Relaxed structures from a DFT study of these cases:
- (cyclopentadienyl)tris(dimethylamido)hafnium adsorbed on a full inhibitor layer of 3-hexyne (bound by hexyne → C6H9* + ½ H2; 3.4 per nm²), less one molecule per cell, on bare W(110)
- the reaction HfCp(NMe2)3 → Hf(C5H5)(NMe2)2* + NMe2* (HfCp(NMe2)3 = (cyclopentadienyl)tris(dimethylamido)hafnium) at a full inhibitor layer of 3-hexyne (bound by hexyne → C6H9* + ½ H2; 3.4 per nm²) on bare W(110)
- the reaction HfCp(NMe2)3 → C11H22HfN3* + H* (by C-H scission; HfCp(NMe2)3 = (cyclopentadienyl)tris(dimethylamido)hafnium) at a full inhibitor layer of 3-hexyne (bound by hexyne → C6H9* + ½ H2; 3.4 per nm²), less one molecule per cell, on bare W(110)
- (cyclopentadienyl)tris(dimethylamido)hafnium adsorbed on a full inhibitor layer of 3-hexyne (bound by hexyne → C6H9* + ½ H2; 3.4 per nm²) on bare W(110)
- the reaction HfCp(NMe2)3 → C11H22HfN3* + H* (by C-H scission; HfCp(NMe2)3 = (cyclopentadienyl)tris(dimethylamido)hafnium) at a full inhibitor layer of 3-hexyne (bound by hexyne → C6H9* + ½ H2; 3.4 per nm²) on bare W(110)

They can include metastable forms and reference structures, such as a clean host or a free molecule. Learned potentials proposed many of the starting structures, and made any amorphous part.

A slab (C30H45W84), relaxed in r2SCAN+rVV10 with the first 42 atoms held:
159
Lattice="12.9382 0 0 -5.9863 11.47 0 0 0 25" pbc="T T F"
W 3.862 0.273 6
W 11.586 0.819 6
W 6.373 1.365 6
W 1.159 1.912 6
W 8.883 2.458 6
W 3.669 3.004 6
W -1.545 3.55 6
W 6.179 4.096 6
W 0.965 4.643 6
W 8.69 5.189 6
W 3.476 5.735 6
W -1.738 6.281 6
W 5.986 6.827 6
W 0.772 7.374 6
W 8.497 7.92 6
W 3.283 8.466 6
W -1.931 9.012 6
W 5.793 9.558 6
W 0.579 10.104 6
W -4.635 10.651 6
W 3.09 11.197 6
W 0 0 8.235
W 7.724 0.546 8.235
W 2.51 1.092 8.235
W 10.235 1.639 8.235
W 5.021 2.185 8.235
W -0.193 2.731 8.235
W 7.531 3.277 8.235
W 2.317 3.823 8.235
W 10.042 4.37 8.235
W 4.828 4.916 8.235
W -0.386 5.462 8.235
W 7.338 6.008 8.235
W 2.124 6.554 8.235
W -3.09 7.101 8.235
W 4.635 7.647 8.235
W -0.579 8.193 8.235
W 7.145 8.739 8.235
W 1.931 9.285 8.235
W -3.283 9.832 8.235
W 4.441 10.378 8.235
W -0.772 10.924 8.235
W 8.517 7.916 10.448
W -4.635 10.643 10.435
W 3.85 0.292 10.475
W 11.564 0.801 10.496
W 6.365 1.362 10.471
W 1.154 1.916 10.484
W 8.882 2.437 10.463
W 3.671 3.026 10.451
W -1.542 3.554 10.476
W 6.173 4.085 10.483
W 0.971 4.653 10.491
W 8.688 5.174 10.465
W 3.473 5.739 10.461
W -1.736 6.293 10.456
W 5.992 6.824 10.483
W 0.775 7.372 10.468
W 3.304 8.472 10.512
W -1.925 9.026 10.486
W 5.813 9.561 10.463
W 0.577 10.099 10.478
W 3.072 11.188 10.482
W 2.518 1.097 12.614
W 10.034 4.369 12.602
W 7.359 6.004 12.648
W -3.1 7.069 12.638
W 7.128 8.737 12.631
W -3.302 9.841 12.643
W 0.052 0.037 12.698
W 7.734 0.535 12.665
W 10.196 1.68 12.661
W 4.982 2.185 12.727
W -0.209 2.738 12.682
W 7.543 3.283 12.664
W 2.328 3.825 12.671
W 4.838 4.942 12.663
W -0.421 5.447 12.674
W 2.16 6.582 12.732
W 4.66 7.657 12.684
W -0.584 8.18 12.663
W 1.872 9.279 12.739
W -0.762 10.976 12.743
W 4.463 10.386 12.76
C -1.591 9.549 14.1
C 5.829 3.538 14.163
C 0.603 3.998 14.217
C 6.615 4.722 14.236
C 1.238 5.269 14.155
C -2.37 8.367 14.183
C 6.247 10.145 14.161
C 2.854 10.562 14.213
C 9.391 0.412 14.258
C 5.531 8.915 14.262
C 5.149 2.529 14.947
C -0.862 10.464 14.945
C 6.801 11.241 14.926
C 1.805 6.316 14.974
H 2.823 8.609 15.004
C 2.321 9.566 15.072
H 0.102 10.049 15.19
H -0.179 2.333 15.312
H 3.357 3.655 15.265
H 1.078 7.073 15.26
H 12.035 0.407 15.381
H 5.807 1.797 15.402
H -3.332 6.864 15.384
H -4.2 10.408 15.351
H 10.545 1.779 15.461
H 8.216 2.609 15.516
C 0.259 3.317 15.534
H 7.3 6.341 15.47
H 5.085 7.225 15.48
C -2.747 7.781 15.536
C 9.719 1.066 15.597
H 8.21 4.867 15.625
C 7.187 5.253 15.553
C 5.269 8.294 15.623
H 3.712 5.597 15.697
H 3.559 0.187 15.797
H 1.601 0.638 15.786
C 3.941 2.887 15.775
C -4.894 11.141 15.766
H 3.286 2.03 15.92
H -1.585 4.394 15.878
H -0.863 6.811 15.857
H -3.417 8.487 16.041
H 4.34 8.706 16.02
H 1.195 3.102 16.062
C 2.786 6.025 16.08
C -1.539 11.124 16.11
C 8.551 1.831 16.206
H 7.358 8.331 16.242
H 10.079 0.297 16.291
H 7.7 1.181 16.407
C -0.684 4.103 16.429
C -1.537 7.474 16.4
C 1.797 9.808 16.466
H 5.105 0.361 16.618
H 3.035 6.94 16.62
H -0.991 8.384 16.645
H 1.248 10.74 16.583
C 6.365 8.497 16.663
H 4.204 3.271 16.769
C 6.44 4.909 16.834
H -0.205 5.011 16.797
H 2.377 5.317 16.813
H 5.422 5.301 16.835
H 1.152 8.991 16.801
H -5.096 10.864 16.809
H -1.849 10.381 16.859
H 6.386 3.828 16.97
H 8.851 2.306 17.144
H 6.337 9.51 17.06
H 2.644 9.848 17.165
H -0.984 3.502 17.291
H -1.83 6.98 17.329
H 6.222 7.805 17.495
H 6.967 5.334 17.691

A slab (C41H68HfN3W84, net moment 0.7 μB), relaxed in r2SCAN+rVV10 with the first 42 atoms held:
197
Lattice="12.9382 0 0 -5.9863 11.47 0 0 0 30" pbc="T T F"
W 3.862 0.273 6
W 11.586 0.819 6
W 6.373 1.365 6
W 1.159 1.912 6
W 8.883 2.458 6
W 3.669 3.004 6
W -1.545 3.55 6
W 6.179 4.096 6
W 0.965 4.643 6
W 8.69 5.189 6
W 3.476 5.735 6
W -1.738 6.281 6
W 5.986 6.827 6
W 0.772 7.374 6
W 8.497 7.92 6
W 3.283 8.466 6
W -1.931 9.012 6
W 5.793 9.558 6
W 0.579 10.104 6
W -4.635 10.651 6
W 3.09 11.197 6
W 0 0 8.235
W 7.724 0.546 8.235
W 2.51 1.092 8.235
W 10.235 1.639 8.235
W 5.021 2.185 8.235
W -0.193 2.731 8.235
W 7.531 3.277 8.235
W 2.317 3.823 8.235
W 10.042 4.37 8.235
W 4.828 4.916 8.235
W -0.386 5.462 8.235
W 7.338 6.008 8.235
W 2.124 6.554 8.235
W -3.09 7.101 8.235
W 4.635 7.647 8.235
W -0.579 8.193 8.235
W 7.145 8.739 8.235
W 1.931 9.285 8.235
W -3.283 9.832 8.235
W 4.441 10.378 8.235
W -0.772 10.924 8.235
W 8.518 7.918 10.44
W -4.638 10.646 10.44
W 3.852 0.293 10.476
W 11.563 0.799 10.494
W 6.366 1.363 10.472
W 1.153 1.918 10.488
W 8.886 2.436 10.458
W 3.669 3.024 10.457
W -1.541 3.556 10.475
W 6.169 4.083 10.48
W 0.977 4.653 10.487
W 8.686 5.168 10.458
W 3.473 5.737 10.464
W -1.736 6.296 10.452
W 5.989 6.823 10.478
W 0.778 7.371 10.475
W 3.302 8.471 10.515
W -1.922 9.029 10.481
W 5.81 9.563 10.464
W 0.577 10.099 10.478
W 3.072 11.185 10.487
W 2.52 1.096 12.621
W 10.038 4.363 12.613
W 7.35 6.007 12.627
W -3.119 7.087 12.621
W 7.125 8.733 12.613
W -3.296 9.834 12.64
W 0.071 0.034 12.719
W 7.744 0.529 12.666
W 10.214 1.687 12.667
W 4.982 2.181 12.731
W -0.2 2.728 12.673
W 7.553 3.283 12.653
W 2.313 3.827 12.687
W 4.834 4.942 12.667
W -0.41 5.453 12.688
W 2.163 6.574 12.741
W 4.655 7.662 12.691
W -0.574 8.194 12.657
W -0.762 10.979 12.739
W 1.888 9.276 12.761
W 4.472 10.386 12.774
H -2.042 5.564 13.788
C 5.862 3.526 14.147
C -1.601 9.546 14.086
C 0.537 4.037 14.235
C 6.626 4.724 14.212
C 1.275 5.258 14.166
C -2.363 8.352 14.183
C 6.207 10.156 14.15
C 2.819 10.591 14.209
C 9.417 0.412 14.259
C 5.572 8.882 14.266
C -0.891 10.477 14.926
C 5.205 2.527 14.955
C 1.806 6.32 14.985
C 6.885 11.136 14.969
H 2.988 8.692 15.11
C 2.33 9.551 15.072
H 0.068 10.071 15.187
H -4.134 10.204 15.221
H 3.381 3.596 15.297
H 1.076 7.075 15.26
H 5.868 1.783 15.384
H -0.969 3.04 15.372
H 7.522 6.264 15.409
H -3.285 6.861 15.43
H 12.22 0.386 15.46
H 10.528 1.77 15.508
C 7.254 5.205 15.516
C 9.722 1.034 15.617
H 8.165 2.522 15.568
C -0.049 3.598 15.577
H 8.213 4.682 15.589
H 4.94 7.327 15.599
C -2.689 7.773 15.554
C 5.547 8.232 15.645
H 3.511 0.206 15.717
H 3.71 5.592 15.703
H 1.309 1.966 15.822
C 4.038 2.901 15.823
H -0.834 6.716 15.84
H 6.571 7.884 15.822
C -4.907 10.677 15.83
H 3.442 2.032 16.078
H -0.358 4.506 16.113
C 2.809 6.074 16.08
H -3.33 8.484 16.086
C -1.602 11.137 16.069
C 8.515 1.729 16.232
H 10.103 0.257 16.289
H 1.539 0.038 16.364
H 7.689 1.035 16.378
C 0.86 2.742 16.44
C -1.44 7.463 16.36
C 1.707 9.774 16.437
H -0.833 8.359 16.488
H 1.093 10.666 16.521
H 5.029 0.373 16.597
H 3.092 7.017 16.553
H 4.221 9.657 16.58
H 7.725 9.941 16.587
H 10.376 4.266 16.677
H 1.101 8.916 16.739
H 4.334 3.377 16.767
C 6.477 4.986 16.805
H 5.492 5.453 16.778
C 5.116 9.097 16.823
H -1.946 10.397 16.808
H 1.661 3.324 16.894
H 2.399 5.43 16.872
H 6.343 3.919 16.988
H 5.884 9.815 17.106
H 8.762 2.177 17.199
H 0.292 2.251 17.235
H 2.493 9.872 17.197
H 9.251 5.624 17.298
H -1.686 7.058 17.345
C 9.921 4.802 17.503
H 7.031 5.404 17.649
H 4.901 8.471 17.694
H 7.654 7.715 17.822
H 10.835 2.519 18.338
H -3.646 7.854 18.46
H -0.817 3.669 18.733
C 8.236 7.827 18.748
N 10.166 4.473 18.775
C 11.096 3.369 18.978
H 5.901 6.611 19.247
H 7.979 8.808 19.177
H 7.606 3.886 19.736
N 7.967 6.743 19.674
H -1.422 7.908 19.656
H 11.069 3.04 20.019
C 6.581 6.751 20.098
H -0.273 5.578 20.306
Hf 9.487 5.63 20.426
C -1.63 7.329 20.545
H 7.982 2.418 20.645
H 6.317 7.708 20.572
C 7.674 3.468 20.749
H 6.392 5.954 20.819
C -1.02 6.095 20.889
H 6.661 3.486 21.173
N 8.61 4.222 21.577
C -2.545 7.669 21.568
H -3.174 8.546 21.589
C -1.564 5.671 22.12
C -2.518 6.637 22.534
H -1.318 4.758 22.641
H 8.967 2.639 22.923
C 8.661 3.695 22.917
H 7.676 3.745 23.404
H -3.118 6.597 23.431
H 9.367 4.255 23.529

A slab (C35H59HfN3W84), relaxed in r2SCAN+rVV10 with the first 42 atoms held:
182
Lattice="12.9382 0 0 -5.9863 11.47 0 0 0 30" pbc="T T F"
W 3.862 0.273 6
W 11.586 0.819 6
W 6.373 1.365 6
W 1.159 1.912 6
W 8.883 2.458 6
W 3.669 3.004 6
W -1.545 3.55 6
W 6.179 4.096 6
W 0.965 4.643 6
W 8.69 5.189 6
W 3.476 5.735 6
W -1.738 6.281 6
W 5.986 6.827 6
W 0.772 7.374 6
W 8.497 7.92 6
W 3.283 8.466 6
W -1.931 9.012 6
W 5.793 9.558 6
W 0.579 10.104 6
W -4.635 10.651 6
W 3.09 11.197 6
W 0 0 8.235
W 7.724 0.546 8.235
W 2.51 1.092 8.235
W 10.235 1.639 8.235
W 5.021 2.185 8.235
W -0.193 2.731 8.235
W 7.531 3.277 8.235
W 2.317 3.823 8.235
W 10.042 4.37 8.235
W 4.828 4.916 8.235
W -0.386 5.462 8.235
W 7.338 6.008 8.235
W 2.124 6.554 8.235
W -3.09 7.101 8.235
W 4.635 7.647 8.235
W -0.579 8.193 8.235
W 7.145 8.739 8.235
W 1.931 9.285 8.235
W -3.283 9.832 8.235
W 4.441 10.378 8.235
W -0.772 10.924 8.235
W 6.364 1.369 10.443
W -4.637 10.637 10.449
W 3.855 0.268 10.482
W 11.561 0.8 10.491
W 1.158 1.909 10.483
W 8.881 2.441 10.457
W 3.671 3.02 10.45
W -1.542 3.557 10.469
W 6.175 4.085 10.484
W 0.973 4.656 10.493
W 8.698 5.189 10.484
W 3.477 5.731 10.461
W -1.736 6.303 10.46
W 5.991 6.825 10.488
W 0.783 7.373 10.468
W 8.51 7.923 10.456
W 3.303 8.469 10.506
W -1.938 9.001 10.469
W 5.815 9.563 10.469
W 0.562 10.1 10.472
W 3.071 11.187 10.465
W 7.709 0.512 12.63
W 2.511 1.087 12.619
W 10.197 1.692 12.645
W 10.028 4.364 12.609
W -0.415 5.455 12.642
W 7.118 8.752 12.637
W -0.746 10.899 12.627
W 0.047 0.049 12.711
W 4.99 2.132 12.693
W -0.207 2.737 12.669
W 7.536 3.261 12.657
W 2.327 3.803 12.679
W 4.837 4.914 12.667
W 7.345 5.981 12.673
W 2.183 6.561 12.732
W -3.138 7.054 12.729
W 4.661 7.65 12.676
W -0.589 8.21 12.715
W 1.869 9.257 12.748
W -3.304 9.823 12.696
W 4.44 10.39 12.749
C 5.778 3.48 14.146
C 1.225 5.259 14.137
C 9.354 0.44 14.222
C 0.552 4.005 14.22
C 6.595 4.65 14.236
C 6.16 10.207 14.176
C 2.791 10.608 14.16
C 5.513 8.943 14.25
C -1.477 9.475 14.578
C -1.247 7.982 14.805
C -3.61 8.479 14.814
C 5.12 2.426 14.912
C -2.635 7.366 14.903
C -2.913 9.765 14.853
C 6.645 11.335 14.945
C 1.854 6.26 14.965
C 2.172 9.606 14.985
H -0.758 10.198 14.975
H 11.841 0.572 15.143
H 3.278 3.489 15.197
H 8.318 8.375 15.19
H 1.197 7.068 15.268
H 2.807 8.773 15.261
H 5.798 1.739 15.414
H 10.431 1.901 15.369
H 4.43 7.531 15.422
H -0.438 7.61 15.438
H -3.251 10.636 15.39
C 9.665 1.133 15.548
H -0.15 2.407 15.48
H 7.971 2.462 15.467
H -1.906 4.177 15.537
H 7.377 6.196 15.506
H -2.819 6.465 15.486
C 0.131 3.461 15.58
C 7.172 5.12 15.572
H 3.75 5.471 15.639
C 5.24 8.251 15.572
H 3.208 1.825 15.73
C 3.855 2.705 15.69
H 8.16 4.654 15.666
H 6.113 7.629 15.79
H 0.721 10.949 15.833
H 1.452 0.503 16.067
C 2.827 5.879 16.052
C 1.289 10.058 16.107
C -5.369 11.268 16.142
H 10.109 0.412 16.243
C 8.479 1.831 16.2
C -1.026 4.244 16.189
H 0.998 3.477 16.252
H -0.776 5.3 16.302
H -4.967 10.272 16.33
H 4.266 0.174 16.392
H 0.583 9.294 16.431
H 7.753 1.123 16.595
H 4.13 9.823 16.584
H 4.042 3.03 16.724
H 2.416 5.127 16.738
H 3.079 6.75 16.663
C 6.35 4.808 16.814
H 5.386 5.318 16.805
C 4.943 9.128 16.783
H 6.163 3.736 16.882
H 0.064 0.084 17.045
H 8.819 2.466 17.023
Hf -2.18 8.582 17.05
H 1.881 10.317 16.996
H 5.819 9.706 17.075
H -1.295 3.851 17.173
H 8.567 6.611 17.325
H 0.713 7.519 17.324
C 4.527 0.132 17.448
H 5.501 0.632 17.562
H 7.14 7.627 17.6
H 4.654 8.504 17.634
H 6.885 5.109 17.716
N -1.415 10.242 17.931
H 3.791 0.738 18
H 0.503 5.923 18.043
C 8.14 7.376 17.979
C 0.237 6.985 18.147
N -3.934 8.531 18.06
N -1.201 7.177 18.167
H 7.474 9.772 18.824
H 7.995 6.913 18.968
C -4.427 9.478 19.039
H -3.812 10.378 19.046
H -1.549 5.335 19.142
H 0.695 7.344 19.082
C -1.757 6.408 19.264
H -2.833 6.544 19.341
C -0.835 10.213 19.263
H 0.2 10.585 19.252
H -0.837 9.202 19.669
H -4.418 9.043 20.05
H -1.402 10.858 19.951
H -1.308 6.711 20.223

A slab (C35H59HfN3W84), relaxed in r2SCAN+rVV10 with the first 42 atoms held:
182
Lattice="12.9382 0 0 -5.9863 11.47 0 0 0 30" pbc="T T F"
W 3.862 0.273 6
W 11.586 0.819 6
W 6.373 1.365 6
W 1.159 1.912 6
W 8.883 2.458 6
W 3.669 3.004 6
W -1.545 3.55 6
W 6.179 4.096 6
W 0.965 4.643 6
W 8.69 5.189 6
W 3.476 5.735 6
W -1.738 6.281 6
W 5.986 6.827 6
W 0.772 7.374 6
W 8.497 7.92 6
W 3.283 8.466 6
W -1.931 9.012 6
W 5.793 9.558 6
W 0.579 10.104 6
W -4.635 10.651 6
W 3.09 11.197 6
W 0 0 8.235
W 7.724 0.546 8.235
W 2.51 1.092 8.235
W 10.235 1.639 8.235
W 5.021 2.185 8.235
W -0.193 2.731 8.235
W 7.531 3.277 8.235
W 2.317 3.823 8.235
W 10.042 4.37 8.235
W 4.828 4.916 8.235
W -0.386 5.462 8.235
W 7.338 6.008 8.235
W 2.124 6.554 8.235
W -3.09 7.101 8.235
W 4.635 7.647 8.235
W -0.579 8.193 8.235
W 7.145 8.739 8.235
W 1.931 9.285 8.235
W -3.283 9.832 8.235
W 4.441 10.378 8.235
W -0.772 10.924 8.235
W 6.364 1.369 10.443
W -4.637 10.637 10.449
W 3.855 0.269 10.483
W 11.561 0.8 10.491
W 1.158 1.91 10.483
W 8.881 2.44 10.457
W 3.671 3.02 10.45
W -1.541 3.558 10.469
W 6.175 4.084 10.485
W 0.973 4.656 10.493
W 8.699 5.189 10.484
W 3.477 5.731 10.46
W -1.735 6.303 10.46
W 5.991 6.825 10.488
W 0.783 7.373 10.468
W 8.51 7.922 10.456
W 3.303 8.469 10.506
W -1.938 9.001 10.47
W 5.814 9.563 10.468
W 0.562 10.101 10.473
W 3.071 11.187 10.465
W 7.709 0.512 12.63
W 2.512 1.087 12.619
W 10.198 1.692 12.645
W 10.029 4.365 12.609
W -0.415 5.454 12.643
W 7.119 8.751 12.637
W -0.746 10.899 12.63
W 0.046 0.049 12.709
W 4.99 2.132 12.693
W -0.206 2.737 12.668
W 7.536 3.261 12.656
W 2.328 3.803 12.679
W 4.838 4.914 12.667
W 7.346 5.981 12.673
W 2.184 6.561 12.732
W -3.137 7.055 12.731
W 4.661 7.649 12.675
W -0.59 8.21 12.715
W 1.87 9.256 12.748
W -3.306 9.822 12.693
W 4.441 10.39 12.748
C 5.779 3.479 14.147
C 1.224 5.26 14.138
C 9.355 0.44 14.22
C 0.554 4.005 14.22
C 6.596 4.649 14.236
C 5.513 8.942 14.249
C 6.158 10.207 14.175
C 2.793 10.607 14.161
C -1.464 9.469 14.586
C -1.247 7.974 14.806
C -3.606 8.486 14.807
C -2.9 9.768 14.85
C 5.123 2.424 14.912
C -2.638 7.365 14.902
C 6.647 11.334 14.944
C 1.857 6.258 14.966
C 2.176 9.605 14.986
H -0.742 10.182 14.991
H 11.846 0.573 15.142
H 3.276 3.48 15.196
H 8.322 8.388 15.185
H 1.205 7.069 15.27
H 2.813 8.772 15.26
H 5.801 1.738 15.414
H 10.431 1.91 15.355
H 4.422 7.537 15.422
H -0.439 7.59 15.434
H -3.233 10.638 15.391
C 9.669 1.138 15.542
H -0.15 2.403 15.473
H 7.964 2.455 15.466
H -1.899 4.184 15.537
H 7.384 6.196 15.5
H -2.83 6.472 15.494
C 0.133 3.456 15.578
C 7.174 5.121 15.57
H 3.753 5.464 15.635
C 5.237 8.252 15.572
H 3.215 1.817 15.737
C 3.857 2.7 15.692
H 8.16 4.651 15.667
H 6.105 7.623 15.789
H 0.731 10.949 15.844
H 1.453 0.502 16.065
C 2.831 5.873 16.051
C 1.298 10.054 16.112
C -5.365 11.263 16.139
H 10.123 0.424 16.237
C 8.484 1.833 16.199
H 1.002 3.466 16.248
C -1.021 4.239 16.192
H -0.766 5.293 16.318
H -4.958 10.268 16.318
H 4.291 0.171 16.395
H 0.592 9.291 16.435
H 7.767 1.122 16.606
H 4.148 9.843 16.575
H 4.044 3.031 16.724
H 2.419 5.119 16.734
H 3.085 6.741 16.664
C 6.349 4.817 16.813
H 5.389 5.334 16.802
C 4.946 9.132 16.781
H 6.155 3.747 16.883
H 0.069 0.071 17.044
H 8.827 2.476 17.014
Hf -2.17 8.582 17.048
H 1.893 10.308 17.001
H 5.83 9.692 17.082
H -1.294 3.835 17.171
H 8.562 6.617 17.319
H 0.724 7.532 17.34
C 4.54 0.128 17.454
H 5.513 0.629 17.578
H 7.142 7.644 17.591
H 4.637 8.512 17.628
H 6.886 5.117 17.714
N -1.405 10.239 17.935
H 3.799 0.734 17.999
H 0.514 5.928 18.04
C 8.14 7.386 17.972
N -3.927 8.534 18.054
C 0.244 6.987 18.153
N -1.195 7.174 18.165
H 7.488 9.782 18.821
H 7.989 6.923 18.961
C -4.414 9.483 19.035
H -3.795 10.379 19.043
H -1.542 5.323 19.125
H 0.694 7.337 19.096
C -1.757 6.395 19.251
H -2.834 6.524 19.317
C -0.838 10.207 19.273
H 0.196 10.582 19.273
H -0.84 9.195 19.676
H -4.407 9.046 20.045
H -1.413 10.848 19.958
H -1.321 6.693 20.218

A slab (C24H36W84), relaxed in r2SCAN+rVV10 with the first 42 atoms held:
144
Lattice="12.9382 0 0 -5.9863 11.47 0 0 0 25" pbc="T T F"
W 3.862 0.273 6
W 11.586 0.819 6
W 6.373 1.365 6
W 1.159 1.912 6
W 8.883 2.458 6
W 3.669 3.004 6
W -1.545 3.55 6
W 6.179 4.096 6
W 0.965 4.643 6
W 8.69 5.189 6
W 3.476 5.735 6
W -1.738 6.281 6
W 5.986 6.827 6
W 0.772 7.374 6
W 8.497 7.92 6
W 3.283 8.466 6
W -1.931 9.012 6
W 5.793 9.558 6
W 0.579 10.104 6
W -4.635 10.651 6
W 3.09 11.197 6
W 0 0 8.235
W 7.724 0.546 8.235
W 2.51 1.092 8.235
W 10.235 1.639 8.235
W 5.021 2.185 8.235
W -0.193 2.731 8.235
W 7.531 3.277 8.235
W 2.317 3.823 8.235
W 10.042 4.37 8.235
W 4.828 4.916 8.235
W -0.386 5.462 8.235
W 7.338 6.008 8.235
W 2.124 6.554 8.235
W -3.09 7.101 8.235
W 4.635 7.647 8.235
W -0.579 8.193 8.235
W 7.145 8.739 8.235
W 1.931 9.285 8.235
W -3.283 9.832 8.235
W 4.441 10.378 8.235
W -0.772 10.924 8.235
W 6.369 1.379 10.441
W -1.744 6.282 10.447
W 8.507 7.904 10.444
W 3.865 0.289 10.477
W 11.566 0.799 10.491
W 1.159 1.911 10.489
W 8.889 2.438 10.458
W 3.67 3.023 10.454
W -1.538 3.555 10.479
W 6.173 4.09 10.489
W 0.975 4.654 10.492
W 8.685 5.172 10.474
W 3.472 5.738 10.469
W 5.989 6.823 10.497
W 0.762 7.378 10.489
W 3.305 8.47 10.508
W -1.932 9.013 10.47
W 5.806 9.561 10.475
W 0.569 10.119 10.459
W -4.63 10.634 10.461
W 3.078 11.186 10.476
W 7.716 0.529 12.62
W 2.521 1.08 12.633
W 10.026 4.38 12.611
W -3.083 7.082 12.591
W -0.593 8.199 12.63
W 7.146 8.731 12.641
W -3.285 9.833 12.606
W -0.771 10.902 12.617
W 0.056 0.037 12.725
W 10.208 1.673 12.664
W 5.008 2.144 12.702
W -0.207 2.738 12.674
W 7.545 3.274 12.656
W 2.319 3.815 12.676
W 4.84 4.92 12.682
W -0.431 5.48 12.675
W 7.365 5.986 12.681
W 4.661 7.657 12.702
W 1.869 9.268 12.739
W 2.175 6.572 12.757
W 4.451 10.377 12.778
C 1.22 5.267 14.146
C 9.385 0.393 14.226
C 5.805 3.485 14.169
C 0.572 4.003 14.213
C 6.621 4.656 14.243
C 6.241 10.15 14.166
C 2.665 10.643 14.178
C 5.526 8.923 14.269
C 5.227 2.385 14.931
C 1.979 9.623 14.946
C 6.928 11.156 14.949
C 1.817 6.267 14.997
H 10.451 1.895 15.334
H 3.244 3.148 15.326
H 1.119 7.034 15.326
H -4.195 10.024 15.271
H 0.19 10.769 15.349
H 5.963 1.712 15.365
H -0.273 2.428 15.41
H 7.559 6.203 15.408
H 2.615 8.856 15.382
H 12.26 0.391 15.458
C 9.748 1.071 15.538
C 7.236 5.16 15.548
H 4.66 7.434 15.538
H 8.015 2.344 15.649
C 0.166 3.422 15.562
C 5.361 8.269 15.632
H -1.726 4.454 15.733
H 8.171 4.605 15.685
H 3.642 5.321 15.654
C 4.009 2.537 15.811
C 0.769 9.947 15.79
C -4.802 10.784 15.778
H 6.327 7.814 15.873
H 0.099 9.086 15.871
H 1.82 0.184 15.957
H 3.573 1.552 16.004
C 2.786 5.853 16.072
H 10.288 0.355 16.165
H 1.075 3.252 16.152
C 8.549 1.634 16.285
C -0.813 4.309 16.32
H -0.384 5.296 16.506
H 7.852 0.844 16.567
H 3.151 6.721 16.627
H 3.995 9.667 16.601
H 5.431 5.551 16.702
H 4.239 2.995 16.782
C 6.384 5.034 16.802
H 2.313 5.187 16.807
C 4.948 9.175 16.788
H 1.048 10.242 16.811
H -5.086 10.374 16.757
H 6.179 3.985 17.018
H 5.698 9.946 16.966
H 8.867 2.155 17.191
H -1.082 3.861 17.279
H 6.914 5.46 17.657
H 4.85 8.584 17.702
